Relaxed crystal structures

CaHf3O7 (R-3m), relaxed in r2SCAN:
{"group": "R-3m", "cell": {"a": 7.568, "c": 15.388}, "sites": [["Ca", "6c", 0, 0, 0.2831], ["Hf", "18h", 0.1526, 0.8474, 0.0912], ["O", "6c", 0, 0, 0.1412], ["O", "18h", 0.8417, 0.1583, 0.0471], ["O", "18h", 0.8681, 0.1319, 0.5648]]}

CaHf15O31 (P1), relaxed in r2SCAN:
{"group": "P1", "cell": {"a": 9.6, "b": 8.564, "c": 9.482, "alpha": 110.45, "beta": 114.11, "gamma": 108.47}, "sites": [["Ca", "1a", 0.374, 0.746, 0.3414], ["Hf", "1a", 0.0942, 0.241, 0.1492], ["Hf", "1a", 0.1279, 0.7421, 0.6578], ["Hf", "1a", 0.623, 0.2375, 0.6518], ["Hf", "1a", 0.6228, 0.7362, 0.1581], ["Hf", "1a", 0.4178, 0.5029, 0.6288], ["Hf", "1a", 0.4209, -0.0204, 0.1226], ["Hf", "1a", 0.9149, 0.5172, 0.1337], ["Hf", "1a", 0.9229, 0.0142, 0.6348], ["Hf", "1a", 0.8802, 0.759, 0.8452], ["Hf", "1a", 0.8733, 0.2588, 0.3468], ["Hf", "1a", 0.3772, 0.2579, 0.8399], ["Hf", "1a", 0.608, 0.5063, 0.38], ["Hf", "1a", 0.5801, 0.9905, 0.86], ["Hf", "1a", 0.0838, 0.4902, 0.8697], ["Hf", "1a", 0.0834, 0.9898, 0.3667], ["O", "1a", 0.3376, 0.7038, 0.6846], ["O", "1a", 0.8362, 0.2048, 0.6884], ["O", "1a", 0.8318, 0.7097, 0.1896], ["O", "1a", 0.4891, 0.5388, 0.876], ["O", "1a", 0.4734, 0.0574, 0.3679], ["O", "1a", 0.9769, 0.5388, 0.3776], ["O", "1a", 1.0079, 0.0496, 0.8894], ["O", "1a", 0.6643, 0.7932, 0.7984], ["O", "1a", 0.6447, 0.2815, 0.2896], ["O", "1a", 0.1461, 0.7901, 0.3012], ["O", "1a", 0.163, 0.2949, 0.7991], ["O", "1a", 0.5035, 0.4471, 0.117], ["O", "1a", 0.5245, 0.9762, 0.633], ["O", "1a", 0.0068, 0.4628, 0.6213], ["O", "1a", 0.0277, 0.9703, 0.1257], ["O", "1a", 0.6256, 0.4715, 0.6067], ["O", "1a", 0.6226, 0.9603, 0.1064], ["O", "1a", 0.0949, 0.449, 0.087], ["O", "1a", 0.1204, 0.966, 0.6061], ["O", "1a", 0.1311, 0.2947, 0.4068], ["O", "1a", 0.1446, 0.7914, 0.9097], ["O", "1a", 0.637, 0.2939, 0.9057], ["O", "1a", 0.6548, 0.7798, 0.4066], ["O", "1a", 0.3686, 0.4492, 0.3487], ["O", "1a", 0.3832, 0.0312, 0.8965], ["O", "1a", 0.8826, 0.537, 0.8938], ["O", "1a", 0.8836, 0.0376, 0.3991], ["O", "1a", 0.8731, 0.72, 0.6072], ["O", "1a", 0.8531, 0.2116, 0.0967], ["O", "1a", 0.3634, 0.7047, 0.0794], ["O", "1a", 0.3588, 0.216, 0.5908]]}

CaHf8O17 (R3), relaxed in r2SCAN:
{"group": "R3", "cell": {"a": 6.247, "c": 26.395}, "sites": [["Hf", "3a", 0, 0, 0.995], ["Ca", "3a", 0, 0, 0.3334], ["Hf", "3a", 0, 0, 0.6629], ["Hf", "9b", 0.3695, -0.0001, 0.1108], ["Hf", "9b", 0.6594, -0.0018, 0.8876], ["O", "9b", 0.2878, 0.0101, 0.0347], ["O", "9b", 0.6634, 0.0232, 0.9675], ["O", "9b", 0.2902, 0.2911, 0.1313], ["O", "9b", 0.6972, 0.678, 0.8571], ["O", "3a", 0, 0, 0.4211], ["O", "3a", 0, 0, 0.2384], ["O", "3a", 0, 0, 0.7488], ["O", "3a", 0, 0, 0.5755], ["O", "3a", 0, 0, 0.9167]]}

Ca2Hf7O16 (P-31c), relaxed in r2SCAN:
{"group": "P-31c", "cell": {"a": 6.327, "c": 17.571}, "sites": [["Hf", "2c", "1/3", "2/3", 0.25], ["Ca", "2a", 0, 0, 0.25], ["Ca", "2d", "2/3", "1/3", 0.25], ["Hf", "12i", 0.0392, 0.335, 0.9212], ["O", "12i", 0.9529, 0.3367, 0.8106], ["O", "12i", 0.941, 0.6206, 0.9541], ["O", "4e", 0, 0, 0.1097], ["O", "4f", "1/3", "2/3", 0.8921]]}

Ca2Hf7O16 (P-31m), relaxed in r2SCAN:
{"group": "P-31m", "cell": {"a": 6.317, "c": 8.878}, "sites": [["Hf", "1a", 0, 0, 0], ["Ca", "2c", "1/3", "2/3", 0], ["Hf", "6k", 0.3662, 0, 0.3395], ["O", "6k", 0.2806, 0, 0.1219], ["O", "6k", 0.311, 0, 0.5911], ["O", "4h", "1/3", "2/3", 0.2739]]}
